Relaxed point defects in AgBi5Nb4O18 (Cm)

Each is one defect in a periodic cell, named by the atoms that it adds and removes. Nearby atoms may have rearranged, and its site needn't be the most stable one. Unless it was free, the lattice is the bulk crystal's, which may come from another functional.

O in place of one Nb atom (Ag4Bi20Nb15O73, charge +2, atomic moments summing to 0.9 μB), loosely relaxed in r2SCAN:
112
Lattice="11.0045 0 -0.003 5.3464 0 11.0926 2.829 -12.5317 -5.5478" pbc="T T T"
O 12.248 -10.945 -4.129
O 6.714 -10.85 -4.077
Nb 8.344 -10.439 -2.951
Nb 13.872 -10.42 -2.915
O 2.396 -8.62 -2.895
O 7.932 -8.627 -2.87
Bi 5.665 -7.5 -2.576
Bi 11.236 -7.478 -2.547
Bi 5.498 -12.301 -2.314
O 4.547 -10.345 -2.071
O 10.146 -10.359 -1.941
O 7.51 -11.174 -1.376
O 12.808 -11.117 -1.344
O 4.217 -6.283 -1.27
O 12.473 -6.149 -1.316
O 6.947 -6.277 -1.248
O 9.691 -6.344 -1.233
O 8.735 -3.893 -0.366
O 11.582 -8.57 -0.341
O 3.23 -3.893 -0.349
Nb 11.04 -10.329 -0.187
Nb 8.194 -2.092 -0.079
O 5.708 -8.494 -0.028
Nb 2.714 -2.097 -0.028
Ag 0.026 -0.06 -0.008
Ag 5.551 -0.071 -0.028
Ag 8.354 -12.116 0.241
Ag 13.869 -12.02 0.243
Bi 8.204 -7.472 0.218
Bi 13.683 -7.4 0.202
O 5.201 -9.694 0.312
Bi 5.41 -4.975 0.271
Bi 10.882 -4.932 0.317
O 6.638 -2.399 0.89
O 12.112 -2.399 0.88
O 9.653 -10.029 1.018
O 15.029 -9.502 0.997
O 12.413 -10.989 1.237
O 7.015 -11.127 1.346
O 3.887 -1.681 1.421
O 9.378 -1.631 1.375
O 9.565 -6.276 1.479
O 4.096 -6.231 1.515
O 6.852 -6.246 1.495
O 12.326 -6.209 1.532
O 14.338 -12.439 2.137
O 6.03 -0.078 2.321
O 11.549 -0.082 2.419
O 10.514 -3.933 2.486
O 5.102 -3.938 2.628
Nb 8.277 -10.371 2.704
O 7.866 -8.566 2.681
O 13.278 -8.607 2.66
Nb 5.394 -2.074 2.731
Nb 11 -2.079 2.705
Nb 13.766 -10.394 2.803
Bi 8.172 -0.116 2.941
Bi 5.639 -7.523 2.987
Bi 11.146 -7.529 3.007
Bi 8.38 -5.003 2.993
Bi 13.887 -5.003 3.043
O 10.007 -10.468 3.63
O 15.484 -10.354 3.618
O 12.656 -2.409 3.634
O 7.198 -2.18 3.615
O 7.115 -10.978 4.091
O 9.791 -1.614 4.128
O 12.642 -10.964 4.167
O 4.275 -1.622 4.193
O 15.148 -6.359 4.275
O 9.653 -6.31 4.252
O 12.395 -6.251 4.301
O 6.887 -6.233 4.272
O 16.122 -12.52 5.118
O 11.39 -8.65 5.244
O 12.855 -0.217 5.218
O 7.567 -0.013 5.2
O 16.97 -8.655 5.252
O 8.63 -4.004 5.271
O 14.115 -4.047 5.297
Nb 8.145 -2.22 5.447
Nb 16.473 -10.459 5.492
Nb 10.884 -10.439 5.482
Nb 13.587 -2.255 5.462
Bi 8.055 -7.509 5.75
Bi 5.325 -5.08 5.744
Bi 10.842 -5.098 5.742
Bi 13.593 -7.519 5.797
O 9.257 -10.204 6.394
O 6.541 -2.472 6.425
O 14.863 -10.207 6.473
O 12.014 -2.532 6.469
O 9.326 -1.707 6.923
O 14.792 -1.714 6.922
O 6.77 -6.268 7.014
O 12.247 -6.315 7.047
O 15.02 -6.3 7.049
O 9.544 -6.308 7.065
O 6.022 -0.064 7.695
Nb 5.408 -2.21 8.143
O 16.038 -4.016 8.24
Nb 10.914 -2.216 8.176
O 10.58 -4.01 8.327
Bi 13.798 -0.045 8.402
Bi 8.193 -0.114 8.47
Bi 8.309 -4.972 8.59
Bi 13.817 -5.037 8.611
O 7.121 -2.078 9.129
O 12.626 -2.036 9.108
O 15.266 -1.52 9.542
O 9.756 -1.543 9.583
O 7.803 -0.02 10.702

O in place of one Bi atom (Ag4Bi19Nb16O73, charge -1), loosely relaxed in r2SCAN:
112
Lattice="11.0045 0 -0.003 5.3464 0 11.0926 2.829 -12.5317 -5.5478" pbc="T T T"
O 12.382 -10.956 -4.205
O 6.842 -10.816 -4.244
O 8.77 -12.53 -3.095
O 7.959 -8.579 -2.996
O 2.389 -8.527 -2.982
Nb 8.252 -10.464 -2.866
Nb 13.868 -10.332 -2.858
O 14.679 -12.53 -2.718
Bi 5.739 -7.476 -2.478
Bi 11.227 -7.512 -2.507
O 10.034 -10.405 -1.937
O 4.443 -9.989 -1.822
O 12.651 -10.922 -1.498
O 7.187 -10.739 -1.354
O 9.777 -6.277 -1.269
O 12.515 -6.215 -1.268
O 4.252 -6.273 -1.248
O 7.026 -6.2 -1.246
O 16.051 -12.53 -0.795
O 11.492 -8.575 -0.314
O 3.193 -3.913 -0.312
O 8.792 -3.914 -0.303
Nb 5.495 -10.325 -0.153
Nb 10.989 -10.388 -0.113
O 5.962 -8.507 -0.141
Nb 2.745 -2.08 -0.06
Nb 8.288 -2.099 -0.056
Ag 0.03 -0.001 0.053
Bi 8.149 -7.514 0.29
Bi 13.668 -7.506 0.26
Bi 5.402 -4.977 0.333
Bi 10.914 -5.027 0.264
O 14.943 -10.298 0.934
O 9.406 -10.168 0.876
O 6.755 -2.343 0.965
O 12.171 -2.298 0.951
O 6.645 -10.949 1.33
O 4.013 -1.714 1.306
O 9.55 -1.575 1.345
O 12.178 -10.838 1.353
O 4.09 -6.271 1.509
O 9.593 -6.282 1.497
O 12.361 -6.265 1.514
O 6.843 -6.245 1.524
O 7.843 -8.607 2.542
Nb 8.222 -10.467 2.615
O 13.401 -8.582 2.585
O 5.131 -3.951 2.555
O 10.565 -4.002 2.566
Nb 13.753 -10.438 2.651
Nb 11.039 -2.199 2.69
Nb 5.423 -2.067 2.683
Bi 10.938 -12.53 2.904
Bi 8.167 0 2.944
Bi 8.399 -5.017 3.042
Bi 5.67 -7.562 3.063
Bi 11.174 -7.565 3.075
Bi 13.916 -5.056 3.066
O 2.189 0.001 3.269
O 9.929 -10.403 3.599
O 7.206 -2.124 3.611
O 15.456 -10.384 3.657
O 12.619 -2.54 3.724
O 7.076 -10.958 4.054
O 12.556 -10.925 4.071
O 9.823 -1.607 4.052
O 4.358 -1.792 4.196
O 6.948 -6.253 4.279
O 9.687 -6.315 4.279
O 12.428 -6.258 4.297
O 15.202 -6.331 4.299
O 11.369 -8.617 5.232
O 16.971 -8.618 5.243
O 8.662 -3.955 5.233
O 7.852 0.001 5.157
O 14.136 -4.023 5.406
Nb 13.671 -2.206 5.393
Nb 8.16 -2.141 5.437
Ag 5.391 0 5.442
Nb 10.92 -10.451 5.484
Nb 16.465 -10.433 5.488
Ag 10.899 0 5.539
Bi 8.087 -7.503 5.812
Bi 5.319 -5.016 5.839
Bi 10.839 -5.024 5.807
Bi 13.58 -7.555 5.879
O 6.577 -2.363 6.424
O 9.343 -10.23 6.498
O 14.933 -10.187 6.51
O 12.113 -2.232 6.482
O 9.348 -1.693 6.903
O 14.819 -1.582 6.877
O 6.764 -6.248 7.045
O 9.532 -6.264 7.062
O 12.265 -6.261 7.053
O 15.019 -6.286 7.069
O 5.922 0 7.879
O 11.383 0.001 7.98
O 10.571 -3.948 8.135
O 16.018 -3.924 8.088
Nb 5.393 -2.063 8.164
Nb 10.923 -2.092 8.2
Bi 13.602 0 8.474
Bi 8.347 -4.964 8.624
Bi 13.848 -4.969 8.606
O 7.099 -2.128 9.149
O 12.627 -2.146 9.205
O 9.727 -1.606 9.621
O 15.252 -1.574 9.601
O 7.752 0.001 10.662
O 13.273 0 10.717
Ag 10.861 0.001 11.068

O in place of one Bi atom (Ag4Bi19Nb16O73, charge -3), loosely relaxed in r2SCAN:
112
Lattice="11.0045 0 -0.003 5.3464 0 11.0926 2.829 -12.5317 -5.5478" pbc="T T T"
O 6.805 -10.85 -4.202
O 12.171 -10.678 -4.13
O 13.774 -12.512 -3.544
O 8.857 -12.529 -3.163
O 2.471 -8.611 -2.961
O 7.954 -8.607 -2.967
Nb 8.271 -10.504 -2.876
Nb 13.922 -10.442 -2.861
Bi 11.09 -12.524 -2.633
Bi 11.276 -7.539 -2.483
Bi 5.765 -7.595 -2.368
O 10.071 -10.407 -1.957
O 4.529 -10.068 -1.836
O 12.71 -10.956 -1.462
O 7.241 -10.845 -1.37
O 9.807 -6.309 -1.25
O 12.554 -6.235 -1.251
O 4.273 -6.297 -1.221
O 7.052 -6.239 -1.238
O 10.699 -12.53 -0.408
O 11.525 -8.598 -0.321
O 8.707 -3.987 -0.324
O 3.222 -3.913 -0.282
Nb 5.488 -10.506 -0.152
O 6.08 -8.607 -0.236
Nb 11.003 -10.401 -0.122
Nb 8.232 -2.157 -0.062
Nb 2.755 -2.08 -0.063
Bi 8.135 -7.529 0.307
Bi 13.706 -7.476 0.301
Bi 10.913 -4.993 0.324
Bi 5.402 -4.947 0.361
O 9.449 -10.171 0.903
O 14.956 -10.203 0.923
O 6.617 -2.374 0.862
O 12.151 -2.288 0.901
O 12.212 -10.846 1.34
O 3.965 -1.677 1.345
O 6.721 -10.811 1.401
O 9.337 -1.864 1.424
O 9.618 -6.256 1.538
O 12.348 -6.256 1.513
O 4.1 -6.233 1.539
O 6.863 -6.22 1.527
O 8.731 -12.528 2.404
Nb 13.75 -10.42 2.636
O 13.406 -8.564 2.625
O 7.93 -8.535 2.614
O 5.119 -3.919 2.576
O 10.665 -3.928 2.572
Nb 8.222 -10.402 2.654
Nb 5.434 -2.023 2.669
Nb 11.088 -2.05 2.674
O 12.078 -0.099 2.889
Bi 5.679 -7.495 3.078
Bi 11.198 -7.524 3.079
Bi 8.476 -4.965 3.06
Bi 13.932 -4.925 3.184
O 9.983 -10.404 3.603
O 15.476 -10.414 3.587
O 7.229 -2.124 3.594
O 12.692 -2.527 3.727
O 12.596 -10.916 4.081
O 7.096 -10.844 4.123
O 9.865 -1.586 4.076
O 4.398 -1.688 4.174
O 9.723 -6.293 4.3
O 15.231 -6.285 4.309
O 6.984 -6.211 4.289
O 12.45 -6.232 4.331
O 10.629 -12.528 5.1
O 16.886 -8.54 5.215
O 8.698 -3.93 5.226
Ag 8.227 -12.528 5.271
O 11.407 -8.618 5.262
O 14.264 -3.931 5.322
O 13.429 -0.007 5.344
Nb 8.17 -2.127 5.423
Nb 13.646 -2.033 5.379
Nb 10.937 -10.454 5.485
Nb 16.413 -10.367 5.481
Ag 5.415 -0.008 5.532
Ag 10.991 -0.001 5.513
Bi 8.083 -7.506 5.832
Bi 10.878 -5.045 5.85
Bi 13.584 -7.58 5.908
Bi 5.303 -4.99 5.853
O 14.797 -10.149 6.407
O 9.34 -10.248 6.468
O 6.617 -2.36 6.451
O 12.119 -2.329 6.475
O 9.377 -1.682 6.89
O 14.894 -1.726 6.949
O 6.792 -6.273 7.083
O 9.517 -6.27 7.054
O 12.275 -6.295 7.085
O 15.041 -6.302 7.078
O 11.417 0 7.947
O 10.577 -3.967 8.172
O 16.11 -3.995 8.168
Nb 5.382 -2.127 8.197
Nb 10.918 -2.111 8.184
Bi 8.085 -0.006 8.442
Bi 13.582 -0.003 8.462
Bi 8.361 -5.009 8.62
Bi 13.86 -5.021 8.632
O 7.156 -2.115 9.145
O 12.644 -2.119 9.137
O 9.763 -1.614 9.629
O 15.271 -1.684 9.671
O 13.32 0 10.714
Ag 10.886 0 11.036

O in place of one Bi atom (Ag4Bi19Nb16O73, charge -5), loosely relaxed in r2SCAN:
112
Lattice="11.0045 0 -0.003 5.3464 0 11.0926 2.829 -12.5317 -5.5478" pbc="T T T"
O 6.808 -10.837 -4.2
O 12.221 -10.843 -4.196
O 2.399 -8.642 -3.086
O 7.967 -8.574 -3.031
Nb 8.291 -10.47 -2.916
Nb 13.916 -10.517 -2.925
Bi 11.267 -7.524 -2.521
Bi 5.732 -7.723 -2.303
O 10.086 -10.384 -2.001
O 4.46 -10.166 -1.85
O 12.662 -10.925 -1.49
O 7.354 -10.678 -1.321
O 9.797 -6.295 -1.296
O 12.561 -6.258 -1.286
O 4.25 -6.339 -1.246
O 7.012 -6.314 -1.244
Nb 5.526 -10.856 -0.277
O 6.005 -8.694 -0.288
O 11.494 -8.588 -0.341
O 3.245 -3.94 -0.275
O 8.715 -3.95 -0.298
Nb 10.991 -10.388 -0.158
Nb 2.798 -2.102 -0.1
Nb 8.231 -2.11 -0.094
Bi 8.019 -7.691 0.317
Bi 13.696 -7.481 0.295
Bi 5.375 -4.983 0.336
Bi 10.851 -5.008 0.317
O 15.781 -12.529 0.686
O 9.439 -10.177 0.881
O 14.921 -10.181 0.892
O 6.642 -2.366 0.867
O 12.184 -2.301 0.882
O 6.723 -10.932 1.32
O 12.203 -10.861 1.302
O 3.974 -1.691 1.353
O 9.385 -1.689 1.355
O 4.08 -6.25 1.512
O 6.815 -6.29 1.503
O 9.572 -6.299 1.52
O 12.3 -6.279 1.481
O 6.003 -0.001 2.403
O 11.301 -0.003 2.363
Nb 13.822 -10.391 2.503
O 7.808 -8.62 2.518
O 5.137 -3.955 2.513
O 10.568 -3.889 2.458
O 14.13 -12.528 2.615
Nb 8.233 -10.484 2.642
O 13.379 -8.558 2.632
Nb 5.461 -2.057 2.634
Nb 11.088 -2.013 2.625
Bi 11.099 -12.53 2.938
Bi 8.252 0 2.878
Bi 11.185 -7.506 3.033
Bi 8.439 -5.006 3.023
Bi 5.627 -7.479 3.087
Bi 13.907 -4.804 3.243
O 7.257 -2.146 3.547
O 15.48 -10.376 3.58
O 9.928 -10.347 3.61
O 12.633 -2.373 3.696
O 12.504 -10.901 4.012
O 7.097 -10.9 4.107
O 9.832 -1.607 4.061
O 4.526 -1.858 4.229
O 2.875 -0.003 4.161
O 9.733 -6.271 4.26
O 6.967 -6.234 4.253
O 12.426 -6.19 4.3
O 15.187 -6.215 4.304
O 7.852 0.001 5.109
O 16.073 -12.53 5.23
O 16.894 -8.581 5.246
O 8.663 -3.942 5.209
O 11.417 -8.586 5.27
O 14.18 -3.838 5.261
Nb 13.7 -1.678 5.273
Ag 13.67 -12.53 5.425
Nb 10.976 -10.425 5.44
Nb 16.408 -10.421 5.45
Nb 8.161 -2.143 5.39
Ag 5.484 -0.001 5.467
Ag 10.85 -0.001 5.454
Bi 10.866 -5.048 5.841
Bi 8.022 -7.521 5.863
Bi 13.553 -7.542 5.877
Bi 5.192 -4.84 5.866
O 9.358 -10.235 6.43
O 14.822 -10.164 6.415
O 6.605 -2.351 6.428
O 12.088 -2.345 6.439
O 9.37 -1.67 6.853
O 14.893 -1.602 6.867
O 9.471 -6.249 7.029
O 14.99 -6.24 7.048
O 12.256 -6.279 7.056
O 6.744 -6.231 7.068
O 5.937 0.001 7.943
O 15.988 -3.911 8.067
Nb 10.989 -2.14 8.055
O 10.551 -3.972 8.181
Nb 5.407 -2.049 8.192
Bi 13.561 -0.001 8.401
Bi 13.8 -5.052 8.631
Bi 8.355 -5.024 8.582
O 12.65 -2.151 9.126
O 7.101 -2.184 9.158
O 9.678 -1.627 9.561
O 15.273 -1.631 9.653
O 7.776 -0.001 10.649
Ag 5.372 0 11.05

O in place of one Bi atom (Ag4Bi19Nb16O73, charge -2, atomic moments summing to 0.9 μB), loosely relaxed in r2SCAN:
112
Lattice="11.0045 0 -0.003 5.3464 0 11.0926 2.829 -12.5317 -5.5478" pbc="T T T"
O 6.816 -10.861 -4.21
O 12.212 -10.643 -4.133
O 13.806 -12.518 -3.471
O 7.95 -8.605 -2.974
Nb 8.272 -10.498 -2.873
Nb 13.905 -10.34 -2.853
O 2.467 -8.539 -2.896
Bi 11.06 -12.523 -2.614
Bi 11.256 -7.529 -2.5
Bi 5.762 -7.563 -2.4
O 10.072 -10.404 -1.963
O 4.528 -10.046 -1.827
O 12.711 -10.96 -1.465
O 7.234 -10.835 -1.363
O 9.792 -6.307 -1.262
O 4.262 -6.289 -1.231
O 7.048 -6.23 -1.247
O 12.521 -6.215 -1.249
O 10.671 -12.529 -0.419
O 8.696 -3.979 -0.357
O 11.51 -8.592 -0.325
O 3.219 -3.908 -0.276
O 6.075 -8.581 -0.216
Nb 5.506 -10.453 -0.141
Nb 11.002 -10.398 -0.118
Nb 2.767 -2.079 -0.058
Nb 8.243 -2.15 -0.063
Bi 8.136 -7.525 0.297
Bi 13.699 -7.483 0.286
Bi 10.919 -5.038 0.251
Bi 5.401 -4.947 0.357
O 9.447 -10.175 0.911
O 14.958 -10.173 0.919
O 6.636 -2.37 0.875
O 12.173 -2.264 0.954
O 12.212 -10.857 1.327
O 3.984 -1.666 1.337
O 6.715 -10.805 1.417
O 9.381 -1.896 1.419
O 9.618 -6.258 1.522
O 12.344 -6.259 1.501
O 4.092 -6.24 1.528
O 6.861 -6.223 1.524
O 8.725 -12.527 2.423
O 6.017 0.001 2.406
Nb 13.748 -10.43 2.622
O 13.395 -8.575 2.607
O 7.923 -8.535 2.628
O 5.116 -3.923 2.57
Nb 8.228 -10.4 2.664
O 10.65 -3.988 2.65
Nb 11.07 -2.173 2.69
Nb 5.442 -2.03 2.675
Bi 8.438 -4.991 3.044
O 11.998 -0.051 3.034
Bi 5.668 -7.523 3.069
Bi 11.192 -7.532 3.063
Bi 13.936 -4.962 3.148
O 9.982 -10.398 3.615
O 15.466 -10.442 3.589
O 7.237 -2.128 3.589
O 12.702 -2.521 3.728
O 7.111 -10.865 4.137
O 12.593 -10.937 4.07
O 9.872 -1.575 4.085
O 4.4 -1.698 4.184
O 9.694 -6.313 4.298
O 15.227 -6.298 4.301
O 6.966 -6.22 4.282
O 12.44 -6.241 4.317
O 10.603 -12.527 5.111
O 16.874 -8.55 5.186
O 8.68 -3.938 5.228
Ag 8.255 -12.53 5.327
O 11.406 -8.621 5.264
O 14.257 -3.954 5.338
Nb 8.17 -2.132 5.428
Nb 13.673 -2.085 5.394
Ag 11.181 -0.005 5.377
O 13.429 -0.005 5.375
Nb 10.945 -10.45 5.487
Nb 16.42 -10.379 5.481
Ag 5.392 -0.004 5.55
Bi 8.09 -7.486 5.791
Bi 5.307 -5.002 5.843
Bi 10.869 -5.044 5.833
Bi 13.582 -7.579 5.899
O 14.813 -10.16 6.419
O 9.349 -10.254 6.503
O 6.616 -2.351 6.46
O 12.126 -2.36 6.471
O 9.378 -1.671 6.878
O 9.516 -6.27 7.047
O 14.89 -1.73 6.966
O 6.79 -6.271 7.069
O 12.268 -6.29 7.074
O 15.039 -6.302 7.073
O 11.424 0 7.832
O 10.563 -3.956 8.158
O 16.105 -3.996 8.184
Nb 5.391 -2.13 8.209
Nb 10.917 -2.102 8.169
Bi 8.089 -0.006 8.444
Bi 13.595 -0.002 8.442
Bi 8.358 -5.002 8.607
Bi 13.844 -5.002 8.616
O 12.634 -2.089 9.139
O 7.156 -2.119 9.161
O 9.761 -1.592 9.62
O 15.285 -1.664 9.685
O 13.343 0 10.736
Ag 10.909 0.001 11.03

O in place of one Bi atom (Ag4Bi19Nb16O73, charge -6, atomic moments summing to 0.9 μB), loosely relaxed in r2SCAN:
112
Lattice="11.0045 0 -0.003 5.3464 0 11.0926 2.829 -12.5317 -5.5478" pbc="T T T"
O 6.789 -10.842 -4.182
O 12.204 -10.838 -4.178
O 2.378 -8.633 -3.085
O 7.971 -8.57 -3.047
Nb 8.297 -10.478 -2.943
Nb 13.913 -10.513 -2.946
Bi 11.115 -12.53 -2.654
Bi 11.273 -7.527 -2.522
Bi 5.743 -7.727 -2.307
O 10.071 -10.381 -1.981
O 4.414 -10.155 -1.815
O 12.643 -10.94 -1.475
O 7.35 -10.675 -1.338
O 4.257 -6.342 -1.251
O 9.804 -6.288 -1.296
O 12.568 -6.259 -1.288
O 7.022 -6.318 -1.25
Nb 5.545 -10.865 -0.311
O 6.017 -8.691 -0.293
O 11.5 -8.584 -0.337
O 3.257 -3.949 -0.278
O 8.722 -3.949 -0.301
Nb 10.999 -10.389 -0.167
Ag 8.303 -12.53 -0.089
Nb 2.807 -2.104 -0.117
Nb 8.238 -2.101 -0.107
Bi 8.024 -7.697 0.317
Bi 13.696 -7.485 0.292
Bi 5.379 -4.978 0.339
Bi 10.85 -5.001 0.321
O 9.444 -10.172 0.895
O 14.926 -10.174 0.91
O 6.644 -2.376 0.868
O 12.201 -2.319 0.911
O 6.714 -10.928 1.345
O 12.188 -10.863 1.323
O 3.959 -1.689 1.366
O 9.373 -1.694 1.37
O 4.08 -6.251 1.508
O 6.815 -6.294 1.499
O 9.572 -6.297 1.519
O 12.301 -6.28 1.478
O 6.011 0 2.388
O 11.279 -0.001 2.358
Nb 13.825 -10.39 2.475
O 7.809 -8.612 2.515
O 5.139 -3.96 2.502
O 10.553 -3.899 2.46
Nb 8.227 -10.487 2.623
O 13.371 -8.556 2.63
Nb 5.468 -2.051 2.606
Nb 11.083 -2.017 2.602
Bi 11.115 -12.53 2.949
Bi 11.195 -7.511 3.035
Bi 8.445 -5.002 3.025
Bi 5.638 -7.487 3.09
Bi 13.92 -4.804 3.238
O 15.456 -10.388 3.604
O 9.905 -10.339 3.643
O 7.242 -2.15 3.566
O 12.591 -2.377 3.728
O 12.497 -10.917 4.032
O 7.09 -10.901 4.114
O 9.814 -1.593 4.073
O 2.862 0 4.108
O 4.524 -1.854 4.213
O 9.739 -6.271 4.26
O 6.976 -6.242 4.252
O 12.432 -6.188 4.294
O 15.198 -6.212 4.295
O 7.836 0.001 5.126
O 16.9 -8.582 5.242
O 8.67 -3.947 5.212
Nb 13.719 -1.665 5.235
O 11.433 -8.58 5.268
O 14.193 -3.838 5.252
Nb 10.984 -10.425 5.427
Nb 16.416 -10.43 5.436
Nb 8.168 -2.142 5.381
Ag 10.867 0 5.446
Bi 10.868 -5.046 5.84
Bi 13.556 -7.552 5.884
Bi 8.021 -7.527 5.867
Bi 5.196 -4.832 5.866
O 12.975 0.001 6.214
O 14.822 -10.155 6.414
O 6.613 -2.357 6.441
O 9.374 -10.213 6.462
O 12.096 -2.356 6.458
O 9.358 -1.668 6.87
O 14.888 -1.601 6.891
O 9.473 -6.251 7.026
O 14.991 -6.235 7.045
O 12.256 -6.28 7.052
O 6.743 -6.233 7.066
O 5.939 0.001 7.95
Nb 10.994 -2.14 8.024
O 15.984 -3.917 8.061
O 11.295 0.001 8.138
O 10.542 -3.974 8.18
Nb 5.398 -2.043 8.172
Bi 13.567 0 8.375
Bi 8.365 -5.019 8.582
Bi 13.811 -5.043 8.635
O 7.077 -2.192 9.188
O 12.628 -2.142 9.15
O 9.668 -1.613 9.579
O 15.266 -1.631 9.66
O 7.761 0 10.664
O 13.254 0 10.792
Ag 5.377 0 11.038
Ag 10.857 0.001 10.964

Ag in place of one O atom (Ag5Bi20Nb16O71, charge +1), loosely relaxed in r2SCAN:
112
Lattice="11.0045 0 -0.003 5.3464 0 11.0926 2.829 -12.5317 -5.5478" pbc="T T T"
Ag 13.822 -12.529 -5.534
O 6.746 -10.853 -4.146
O 12.243 -10.815 -4.138
O 14.285 -12.527 -3.121
Nb 13.806 -10.421 -2.883
O 2.478 -8.563 -2.917
O 7.944 -8.597 -2.901
Nb 8.302 -10.452 -2.849
Bi 5.764 -7.636 -2.487
Bi 11.261 -7.585 -2.51
O 4.548 -10.395 -1.927
O 10.045 -10.425 -1.918
O 7.168 -10.938 -1.412
O 12.663 -10.893 -1.426
O 7.019 -6.247 -1.313
O 12.495 -6.249 -1.262
O 4.219 -6.373 -1.224
O 9.79 -6.359 -1.246
O 16.177 -12.516 -0.362
O 8.721 -3.947 -0.36
O 5.993 -8.6 -0.332
O 11.459 -8.596 -0.306
O 3.17 -3.972 -0.22
Ag 13.77 -12.513 -0.099
Nb 5.468 -10.404 -0.065
Nb 11.006 -10.407 -0.066
Nb 8.21 -2.151 -0.1
Nb 2.722 -2.148 -0.082
Bi 8.16 -7.501 0.24
Bi 13.676 -7.52 0.233
Bi 10.936 -5.039 0.264
Bi 5.344 -5.013 0.411
O 9.412 -10.194 0.932
O 14.909 -10.107 0.928
O 6.638 -2.392 0.9
O 12.142 -2.317 0.91
O 6.676 -10.797 1.401
O 12.211 -10.797 1.396
O 3.913 -1.674 1.377
O 9.399 -1.713 1.39
O 6.841 -6.28 1.516
O 9.59 -6.27 1.483
O 12.341 -6.273 1.497
O 4.054 -6.322 1.559
O 14.3 -12.451 2.341
O 5.982 -0.021 2.403
O 5.108 -3.965 2.591
O 10.644 -3.978 2.627
Nb 8.229 -10.374 2.661
Nb 13.738 -10.349 2.697
O 7.907 -8.537 2.678
O 13.397 -8.518 2.72
Nb 5.446 -2.095 2.658
Nb 10.955 -2.124 2.656
Bi 10.826 -12.486 2.94
Bi 16.594 -12.504 3.01
Bi 11.147 -7.558 3.019
Bi 8.401 -5.029 3.021
Bi 2.628 -0.012 2.967
Bi 8.171 -0.013 2.954
Bi 5.649 -7.557 3.08
Bi 13.871 -5.033 3.056
O 9.976 -10.408 3.607
O 15.479 -10.382 3.63
O 7.197 -2.145 3.61
O 12.7 -2.128 3.628
O 7.088 -10.914 4.113
O 12.612 -10.917 4.121
O 4.319 -1.651 4.121
O 9.819 -1.642 4.116
O 9.658 -6.348 4.248
O 12.408 -6.258 4.269
O 15.169 -6.322 4.286
O 6.909 -6.225 4.296
O 10.601 -12.525 5.14
O 16.138 -12.503 5.205
O 11.391 -8.602 5.23
O 8.622 -3.976 5.216
O 7.878 -0.022 5.193
O 16.889 -8.577 5.257
O 14.091 -3.981 5.284
Nb 8.133 -2.176 5.432
Nb 10.922 -10.412 5.485
Nb 16.391 -10.39 5.492
Nb 13.649 -2.164 5.477
Ag 5.433 -0.016 5.535
Bi 10.839 -5.073 5.74
Bi 13.579 -7.557 5.79
Bi 8.092 -7.538 5.806
Bi 5.354 -5.078 5.777
O 9.329 -10.185 6.461
O 14.813 -10.171 6.473
O 6.567 -2.375 6.461
O 12.065 -2.307 6.472
O 9.349 -1.792 6.936
O 14.856 -1.721 6.937
O 6.772 -6.282 7.048
O 9.505 -6.287 7.022
O 12.263 -6.318 7.008
O 15.065 -6.342 7.031
O 5.854 -0.003 7.963
Nb 10.891 -1.743 8.148
O 16.096 -3.989 8.229
Nb 5.407 -2.133 8.21
Bi 8.313 -5.051 8.59
Bi 13.995 -5.047 8.559
Ag 11.141 -4.354 8.625
O 7.146 -2.13 9.16
O 12.642 -2.012 9.163
O 15.261 -1.595 9.647
O 9.771 -1.636 9.659
Ag 10.865 -0.007 11.081
